Relaxed structures from a DFT study of N on O's site next to Sn on Ga's site in InGaZnO4 (P2/m)

They can include metastable forms and reference structures, such as a clean host or a free molecule. Learned potentials proposed many of the starting structures, and made any amorphous part.

A periodic cell (Ga23In24NO95SnZn24), relaxed in r2SCAN:
168
Lattice="-9.5138 3.2959 -8.5977 -2.0024 -9.8877 8.5977 -7.7605 6.5918 8.5977" pbc="T T T"
O -11.479 4.975 -5.39
O -8.598 3.295 -5.275
In -10.503 -0.024 -4.272
In -7.631 1.646 -4.269
In -10.504 3.318 -4.271
O -6.64 -0.006 -3.282
O -12.415 3.288 -3.287
O -9.558 -1.663 -3.159
O -9.569 1.646 -3.162
Zn -12.457 0 -1.306
Zn -6.686 -0.01 -1.3
Zn -12.461 3.295 -1.309
Zn -6.686 3.285 -1.294
Zn -12.468 6.605 -1.296
Ga -9.563 -1.656 -1.217
Ga -9.567 1.643 -1.225
Ga -3.792 1.623 -1.23
Ga -9.567 4.95 -1.219
Ga -15.351 8.244 -1.237
O -10.481 -3.3 -1.024
O -10.48 -0.008 -1.031
O -4.712 -0.024 -1.021
O -10.481 3.297 -1.03
O -7.715 -1.655 -0.92
O -13.48 1.647 -0.925
O -7.717 1.639 -0.929
O -13.48 4.946 -0.933
O -9.545 -4.929 0.932
O -9.554 -1.648 0.928
O -9.559 1.644 0.913
O -3.79 1.642 0.94
O -15.307 4.926 0.913
O -9.554 4.947 0.914
O -15.325 8.242 0.936
O -12.544 -3.261 1.045
O -6.808 -3.304 1.037
O -12.549 0.008 1.025
O -6.81 0 1.027
O -12.553 3.294 1.02
O -6.788 3.287 1.021
O -12.561 6.597 1.019
O -3.937 -1.651 1.138
Ga -7.707 -4.946 1.24
Ga -7.707 -1.652 1.237
Ga -13.465 -1.628 1.238
Sn -1.952 -1.648 1.166
O -0.966 0.118 1.166
Ga -13.468 1.65 1.219
Ga -7.713 1.646 1.223
Ga -13.462 4.941 1.213
Zn -10.523 -6.568 1.338
Zn -10.571 -3.291 1.318
Zn -4.86 -3.341 1.335
Zn -10.577 -0.002 1.303
Zn -4.862 0.04 1.334
Zn -10.577 3.295 1.278
Zn -16.28 6.568 1.332
O -13.48 4.945 3.15
O -7.699 4.941 3.145
O -7.71 -4.95 3.183
O -7.708 -1.652 3.178
O -13.471 -1.634 3.179
O -1.925 -1.649 3.216
O -13.474 1.643 3.161
O -7.708 1.64 3.16
O -13.473 8.248 3.166
O -10.617 -3.298 3.299
O -4.87 -3.325 3.325
O -10.622 -0.005 3.282
O -4.87 0.025 3.324
O -16.374 3.298 3.292
O -10.618 3.287 3.254
O -4.852 3.301 3.287
O -16.359 6.592 3.317
O -10.619 6.599 3.253
In -9.634 4.942 4.241
In -6.757 -6.598 4.309
In -3.883 -4.955 4.33
In -9.632 -4.942 4.318
In -12.521 -3.28 4.314
In -6.765 -3.303 4.317
In -15.4 -1.641 4.303
In -9.639 -1.648 4.299
In -3.901 -1.649 4.298
In -12.519 0.008 4.306
In -6.768 0.003 4.314
In -15.398 1.65 4.301
In -9.642 1.645 4.275
In -3.884 1.658 4.327
In -12.522 3.29 4.255
In -6.756 3.295 4.279
In -15.389 4.939 4.312
In -12.522 6.598 4.258
O -8.65 -6.593 5.327
O -2.907 -6.611 5.319
O -14.425 -3.278 5.326
O -8.664 -3.293 5.319
O -2.9 -3.288 5.311
O -14.422 0.006 5.313
O -8.671 0.003 5.306
O -14.408 3.292 5.305
O -8.662 3.291 5.255
O -11.58 4.942 5.342
O -5.803 -8.257 5.422
O -5.817 -4.959 5.442
O -11.565 -4.929 5.442
O -5.818 -1.651 5.434
O -11.569 -1.638 5.43
O -17.327 1.642 5.422
O -11.564 1.662 5.416
O -5.821 1.66 5.432
Zn -8.725 3.329 7.225
Ga -11.546 4.942 7.246
Zn -8.724 6.56 7.225
Zn -2.943 -6.598 7.298
Zn -8.699 -3.296 7.298
Zn -14.462 0.007 7.293
Zn -8.704 0.004 7.288
Zn -14.45 3.294 7.289
Ga -5.809 -4.956 7.379
Ga -11.571 -1.633 7.37
Ga -5.817 -1.65 7.373
Ga -17.331 1.645 7.365
Ga -11.558 1.669 7.363
Ga -5.823 1.653 7.37
O -6.711 -6.614 7.58
O -12.486 -3.285 7.574
O -6.723 -3.304 7.571
O -18.255 0.009 7.569
O -12.481 0.019 7.563
O -6.73 -0.002 7.561
O -12.477 3.317 7.571
O -6.74 3.297 7.571
O -3.949 -8.244 7.693
O -9.717 -4.95 7.674
O -3.96 -4.943 7.671
O -15.501 -1.635 7.678
O -9.722 -1.649 7.669
O -15.483 1.652 7.669
O -9.711 1.651 7.682
N -9.72 4.945 7.704
O -5.797 -4.946 9.523
O -11.558 -1.637 9.514
O -5.802 -1.65 9.517
O -11.553 1.648 9.528
O -8.791 -3.302 9.617
O -14.554 0.003 9.625
O -8.787 -0.03 9.628
Ga -9.703 -4.95 9.807
Ga -9.71 -1.663 9.821
Ga -15.474 -1.641 9.819
O -8.727 3.176 9.757
Ga -3.951 -8.179 9.855
Zn -6.816 -6.596 9.904
Zn -12.581 -3.288 9.876
Zn -6.818 -3.298 9.899
Zn -12.581 0.003 9.905
Zn -6.818 -0.007 9.911
Ga -9.71 1.587 9.85
O -9.709 -1.649 11.758
O -9.728 1.619 11.799
O -6.856 -3.293 11.879
O -12.623 0.001 11.886
In -8.759 -3.297 12.876
In -11.643 -1.649 12.875
In -8.763 -0.012 12.907
O -10.663 -3.296 13.853
O -7.822 -4.941 14.016
